Relaxed structures: C2/c Ta6S(10-1) on P21 HfZrO4(001) [ferroelectric hafnia (100)]

1 cell of Ta6S(10-1) on 3 of HfZrO4(001), with [010] along [010]; the film is strained by +1.4% and −3.7% in the plane and +1.5% along its normal. The learned potential PET-MAD placed the film on the substrate, for up to three pairs of terminations. DFT then relaxed up to 6 Å on each side of the interface, with the rest of the substrate held and the rest of the film rigid, and the same atoms of each slab alone.

The interface (24 Hf, 96 O, 8 S, 48 Ta and 24 Zr atoms), relaxed in r2SCAN+rVV10:
200
Lattice="0 5.0603 0 -15.1181 0 0 0 0 46.08" pbc="T T F"
O -15.111 1.216 6.548
O -10.071 1.216 6.548
O -5.032 1.216 6.548
O -12.633 3.902 6.737
O -7.593 3.902 6.737
O -2.554 3.902 6.737
Hf -13.911 2.496 7.477
Hf -8.872 2.496 7.477
Hf -3.832 2.496 7.477
Hf -11.309 0.032 7.659
Hf -6.269 0.032 7.659
Hf -1.23 0.032 7.659
O -12.409 1.572 8.344
O -7.369 1.572 8.344
O -2.33 1.572 8.344
O -15.017 3.769 8.585
O -9.978 3.769 8.585
O -4.938 3.769 8.585
O -15.022 1.246 9.131
O -9.982 1.246 9.131
O -4.943 1.246 9.131
O -12.342 4.206 9.472
O -7.303 4.206 9.472
O -2.263 4.206 9.472
Zr -11.287 2.51 10.088
Zr -6.247 2.51 10.088
Zr -1.208 2.51 10.088
Zr -13.929 0.005 10.379
Zr -8.889 0.005 10.379
Zr -3.85 0.005 10.379
O -12.946 1.769 10.969
O -7.906 1.769 10.969
O -2.867 1.769 10.969
O -10.257 3.786 11.402
O -5.218 3.786 11.402
O -0.178 3.786 11.402
O -10.275 1.26 11.707
O -5.236 1.26 11.707
O -0.196 1.26 11.707
O -12.946 4.335 12.185
O -7.907 4.335 12.185
O -2.868 4.335 12.185
Hf -13.955 2.516 12.707
Hf -8.916 2.516 12.707
Hf -3.877 2.516 12.707
Hf -11.248 5.046 13.042
Hf -6.209 5.046 13.042
Hf -1.169 5.046 13.042
O -12.257 1.805 13.564
O -7.218 1.805 13.564
O -2.179 1.805 13.564
O -14.917 3.782 14.09
O -9.878 3.782 14.09
O -4.838 3.782 14.09
O -14.926 1.254 14.26
O -9.887 1.254 14.26
O -4.847 1.254 14.26
O -12.224 4.362 14.803
O -7.185 4.362 14.803
O -2.145 4.362 14.803
Zr -11.259 2.51 15.333
Zr -6.22 2.51 15.333
Zr -1.181 2.51 15.333
Zr -13.943 5.04 15.663
Zr -8.904 5.04 15.663
Zr -3.864 5.04 15.663
O -12.979 1.832 16.194
O -7.939 1.832 16.194
O -2.9 1.832 16.194
O -10.276 3.784 16.737
O -5.237 3.784 16.737
O -0.197 3.784 16.737
O -10.285 1.252 16.906
O -5.246 1.252 16.906
O -0.206 1.252 16.906
O -12.945 4.335 17.432
O -7.906 4.335 17.432
O -2.866 4.335 17.432
Hf -13.954 2.516 17.954
Hf -8.915 2.516 17.954
Hf -3.876 2.516 17.954
Hf -11.247 5.046 18.289
Hf -6.208 5.046 18.289
Hf -1.168 5.046 18.289
O -12.256 1.805 18.811
O -7.217 1.805 18.811
O -2.177 1.805 18.811
O -14.916 3.782 19.337
O -9.877 3.782 19.337
O -4.837 3.782 19.337
O -14.925 1.254 19.506
O -9.886 1.254 19.506
O -4.846 1.254 19.506
O -12.223 4.362 20.049
O -7.183 4.362 20.049
O -2.144 4.362 20.049
Zr -11.258 2.51 20.58
Zr -6.219 2.51 20.58
Zr -1.18 2.51 20.58
Zr -13.942 5.04 20.91
Zr -8.902 5.04 20.91
Zr -3.863 5.04 20.91
O -12.977 1.832 21.44
O -7.938 1.832 21.44
O -2.899 1.832 21.44
O -5.225 3.78 21.931
O -0.197 3.804 21.912
O -10.265 3.794 21.96
O -5.272 1.237 22.191
O -10.27 1.264 22.2
O -0.202 1.27 22.183
O -12.913 4.328 22.654
O -7.883 4.295 22.706
O -2.864 4.312 22.718
Hf -13.916 2.529 23.21
Hf -8.941 2.545 23.237
Hf -3.903 2.508 23.2
Hf -1.163 0.003 23.502
Hf -11.262 0.022 23.563
Hf -6.241 5.053 23.569
O -2.273 1.732 24.144
O -12.294 1.78 24.118
O -7.347 1.71 24.206
O -14.975 3.792 24.405
O -4.905 3.783 24.464
O -9.861 3.854 24.557
O -14.981 1.238 24.827
O -4.905 1.26 24.807
O -9.921 1.328 24.913
O -12.276 4.312 25.23
O -2.006 4.305 25.446
O -7.156 4.327 25.522
Zr -6.26 2.466 25.947
Zr -1.162 2.513 25.86
Zr -11.231 2.675 25.945
Zr -3.793 5.038 25.97
Zr -13.921 4.997 26.084
Zr -8.855 0.188 26.223
O -14.532 3.216 26.719
O -12.68 1.464 26.803
O -2.692 1.581 26.833
O -4.662 3.378 26.912
O -7.768 1.69 27.059
O -10.274 4.138 27.159
Ta -11.644 0.386 28.333
Ta -4.083 1.782 28.356
Ta -13.417 2.757 28.392
Ta -5.519 4.387 28.511
S -8.007 4.246 28.836
S -0.668 3 29.023
Ta -10.301 3.019 29.07
Ta -7.06 1.744 29.234
Ta -2.628 4.33 29.451
Ta -14.695 0.41 29.69
Ta -9.695 0.588 30.426
Ta -2.199 1.653 30.572
Ta -12.309 4.283 30.835
Ta -12.304 1.762 30.859
Ta -4.766 2.996 30.874
Ta -4.801 0.459 30.952
Ta -7.297 4.157 31.192
Ta -14.833 3.087 31.301
Ta -9.972 3.091 32.244
Ta -2.395 4.232 32.331
Ta -6.853 1.701 32.614
S -8.921 0.345 32.726
Ta -14.391 0.543 32.653
S -1.385 1.91 32.818
Ta -11.351 0.538 33.182
Ta -3.827 1.691 33.221
Ta -12.745 3.205 33.554
Ta -5.219 4.063 33.554
Ta -0.183 3.217 34.495
Ta -7.775 4.076 34.498
Ta -1.613 0.562 34.819
Ta -9.178 1.657 34.825
S -4.022 0.347 35.277
S -11.577 1.864 35.286
Ta -13.672 0.557 35.414
Ta -6.116 1.662 35.414
Ta -3.008 3.119 35.732
Ta -10.573 4.168 35.737
Ta -13.188 3.184 36.821
Ta -5.632 4.096 36.819
Ta -8.198 0.342 37.079
Ta -0.639 1.881 37.073
Ta -8.235 2.878 37.123
Ta -0.675 4.405 37.116
Ta -3.269 0.687 37.56
Ta -10.822 1.545 37.572
Ta -13.54 0.604 38.528
Ta -5.981 1.624 38.531
Ta -2.681 3.164 38.769
Ta -10.239 4.128 38.779
S -12.42 3.003 39.278
S -4.862 4.283 39.278
Ta -14.93 3.124 39.438
Ta -7.369 4.164 39.444
Ta -1.17 0.646 39.538
Ta -8.726 1.575 39.547

The strained slab of C2/c Ta6S(10-1) alone (8 S and 48 Ta atoms), relaxed in r2SCAN+rVV10:
56
Lattice="0 5.0603 0 -15.1181 0 0 0 0 25.6" pbc="T T F"
Ta -11.614 0.581 7.216
Ta -4.051 1.596 7.223
Ta -13.087 3.065 7.344
Ta -5.525 4.174 7.346
S -0.42 3.035 7.535
S -7.977 4.204 7.531
Ta -10.182 3.122 8.033
Ta -2.621 4.117 8.043
Ta -14.46 0.559 8.314
Ta -6.899 1.618 8.312
Ta -9.613 0.651 9.259
Ta -2.053 1.526 9.269
Ta -4.655 0.336 9.726
Ta -12.212 1.841 9.72
Ta -4.65 2.868 9.68
Ta -12.207 4.369 9.677
Ta -14.777 3.134 9.974
Ta -7.223 4.104 9.972
Ta -9.881 3.099 11.074
Ta -2.326 4.139 11.082
Ta -14.304 0.534 11.388
Ta -6.751 1.645 11.387
S -8.828 0.315 11.53
S -1.264 1.874 11.54
Ta -11.251 0.536 11.987
Ta -3.697 1.64 11.989
Ta -12.654 3.185 12.332
Ta -5.128 4.043 12.332
Ta -0.092 3.197 13.272
Ta -7.684 4.056 13.275
Ta -1.521 0.542 13.596
Ta -9.087 1.637 13.602
S -3.931 0.327 14.054
S -11.486 1.843 14.063
Ta -13.581 0.537 14.191
Ta -6.025 1.641 14.192
Ta -2.916 3.099 14.509
Ta -10.482 4.148 14.514
Ta -13.096 3.164 15.598
Ta -5.54 4.076 15.596
Ta -0.548 1.861 15.85
Ta -8.107 0.322 15.856
Ta -8.143 2.857 15.901
Ta -0.584 4.385 15.893
Ta -3.178 0.667 16.338
Ta -10.731 1.525 16.349
Ta -13.449 0.584 17.305
Ta -5.89 1.604 17.308
Ta -2.59 3.144 17.546
Ta -10.148 4.108 17.556
S -12.329 2.983 18.056
S -4.771 4.262 18.055
Ta -14.838 3.104 18.215
Ta -7.278 4.144 18.221
Ta -1.079 0.626 18.315
Ta -8.635 1.555 18.324

The interface (24 Hf, 96 O, 8 S, 48 Ta and 24 Zr atoms), relaxed in r2SCAN+rVV10:
200
Lattice="0 5.0603 0 -15.1181 0 0 0 0 48" pbc="T T F"
O -10.112 1.251 7.435
O -5.072 1.251 7.435
O -0.033 1.251 7.435
O -12.567 3.938 7.61
O -7.528 3.938 7.61
O -2.488 3.938 7.61
Zr -11.299 2.526 8.393
Zr -6.26 2.526 8.393
Zr -1.22 2.526 8.393
Zr -13.898 0.051 8.543
Zr -8.858 0.051 8.543
Zr -3.819 0.051 8.543
O -12.832 1.614 9.246
O -7.792 1.614 9.246
O -2.753 1.614 9.246
O -10.16 3.786 9.516
O -5.121 3.786 9.516
O -0.081 3.786 9.516
O -10.202 1.265 10.039
O -5.163 1.265 10.039
O -0.124 1.265 10.039
O -12.806 4.186 10.364
O -7.767 4.186 10.364
O -2.727 4.186 10.364
Hf -13.917 2.529 10.97
Hf -8.878 2.529 10.97
Hf -3.839 2.529 10.97
Hf -11.258 0.02 11.288
Hf -6.219 0.02 11.288
Hf -1.18 0.02 11.288
O -12.291 1.747 11.864
O -7.251 1.747 11.864
O -2.212 1.747 11.864
O -14.929 3.791 12.273
O -9.89 3.791 12.273
O -4.85 3.791 12.273
O -14.936 1.266 12.59
O -9.897 1.266 12.59
O -4.858 1.266 12.59
O -12.224 4.362 13.077
O -7.185 4.362 13.077
O -2.145 4.362 13.077
Zr -11.259 2.51 13.607
Zr -6.22 2.51 13.607
Zr -1.181 2.51 13.607
Zr -13.943 5.04 13.937
Zr -8.904 5.04 13.937
Zr -3.864 5.04 13.937
O -12.979 1.832 14.468
O -7.939 1.832 14.468
O -2.9 1.832 14.468
O -10.276 3.784 15.011
O -5.237 3.784 15.011
O -0.197 3.784 15.011
O -10.285 1.252 15.18
O -5.246 1.252 15.18
O -0.206 1.252 15.18
O -12.945 4.335 15.706
O -7.906 4.335 15.706
O -2.866 4.335 15.706
Hf -13.954 2.516 16.228
Hf -8.915 2.516 16.228
Hf -3.876 2.516 16.228
Hf -11.247 5.046 16.563
Hf -6.208 5.046 16.563
Hf -1.168 5.046 16.563
O -12.256 1.805 17.085
O -7.217 1.805 17.085
O -2.177 1.805 17.085
O -14.916 3.782 17.611
O -9.877 3.782 17.611
O -4.837 3.782 17.611
O -14.925 1.254 17.781
O -9.886 1.254 17.781
O -4.846 1.254 17.781
O -12.223 4.362 18.323
O -7.183 4.362 18.323
O -2.144 4.362 18.323
Zr -11.258 2.51 18.854
Zr -6.219 2.51 18.854
Zr -1.18 2.51 18.854
Zr -13.942 5.04 19.184
Zr -8.902 5.04 19.184
Zr -3.863 5.04 19.184
O -12.977 1.832 19.715
O -7.938 1.832 19.715
O -2.899 1.832 19.715
O -10.275 3.784 20.258
O -5.236 3.784 20.258
O -0.196 3.784 20.258
O -10.284 1.252 20.427
O -5.245 1.252 20.427
O -0.205 1.252 20.427
O -12.944 4.335 20.953
O -7.905 4.335 20.953
O -2.865 4.335 20.953
Hf -13.953 2.516 21.475
Hf -8.914 2.516 21.475
Hf -3.874 2.516 21.475
Hf -11.246 5.046 21.81
Hf -6.207 5.046 21.81
Hf -1.167 5.046 21.81
O -12.255 1.805 22.332
O -7.216 1.805 22.332
O -2.176 1.805 22.332
O -14.909 3.797 22.835
O -9.872 3.793 22.829
O -4.854 3.776 22.803
O -4.854 1.236 23.075
O -14.946 1.263 23.105
O -9.883 1.257 23.073
O -2.165 4.295 23.542
O -7.188 4.347 23.602
O -12.233 4.357 23.593
Zr -11.231 2.543 24.124
Zr -6.221 2.502 24.111
Zr -1.212 2.514 24.119
Zr -3.873 4.975 24.414
Zr -13.917 0.019 24.457
Zr -8.882 0.004 24.454
O -2.833 1.67 24.959
O -12.877 1.793 25.046
O -7.879 1.809 25.035
O -5.122 3.648 25.36
O -0.125 3.742 25.436
O -10.237 3.84 25.423
O -5.186 1.118 25.846
O -10.212 1.319 25.773
O -0.068 1.186 25.905
O -2.764 4.124 26.138
O -12.954 4.329 26.3
O -7.889 4.351 26.334
Hf -3.829 2.455 26.73
Hf -8.832 2.542 26.831
Hf -13.961 2.637 26.816
Hf -11.289 0.136 27
Hf -1.191 4.886 27.024
Hf -6.309 0.119 27.196
O -2.132 1.565 27.455
O -12.365 1.808 27.72
O -7.229 1.829 27.71
O -5.021 3.745 27.845
O -10.097 3.809 27.939
O -0.037 3.643 28.115
Ta -11.196 2.519 29.294
Ta -2.371 1.43 29.442
Ta -3.881 3.949 29.43
Ta -9.76 0.08 29.607
S -14.926 1.21 29.746
S -7.248 4.856 29.862
Ta -12.713 0.116 30.243
Ta -0.863 3.856 30.228
Ta -5.239 1.262 30.31
Ta -8.355 2.591 30.71
Ta -13.285 2.752 31.439
Ta -5.697 3.71 31.617
Ta -3.109 0.025 31.911
Ta -10.695 1.387 31.92
Ta -3.092 2.547 31.944
Ta -10.676 3.928 31.936
Ta -0.57 1.212 32.151
Ta -8.121 0.215 32.254
Ta -13.04 0.155 33.27
Ta -5.434 1.246 33.359
Ta -1.006 3.83 33.605
S -14.072 2.484 33.73
Ta -8.591 2.692 33.668
S -6.484 4.045 33.837
Ta -11.641 2.668 34.22
Ta -4.039 3.794 34.24
Ta -10.237 0.279 34.576
Ta -2.644 1.137 34.576
Ta -7.68 0.291 35.516
Ta -0.088 1.15 35.519
Ta -6.25 2.696 35.84
Ta -13.803 3.791 35.846
S -3.841 2.481 36.298
S -11.404 3.997 36.307
Ta -9.309 2.691 36.435
Ta -1.747 3.796 36.436
Ta -4.856 0.193 36.753
Ta -12.408 1.242 36.759
Ta -9.794 0.258 37.842
Ta -2.232 1.17 37.841
Ta -7.188 1.479 38.137
Ta -14.784 2.476 38.1
Ta -7.224 4.015 38.094
Ta -14.747 5.012 38.145
Ta -4.594 2.821 38.582
Ta -12.159 3.679 38.593
Ta -9.441 2.738 39.55
Ta -1.882 3.758 39.552
Ta -5.182 0.238 39.79
Ta -12.742 1.202 39.801
S -10.561 0.077 40.3
S -3.001 1.356 40.3
Ta -8.052 0.198 40.459
Ta -0.494 1.238 40.465
Ta -6.693 2.78 40.559
Ta -14.255 3.709 40.568
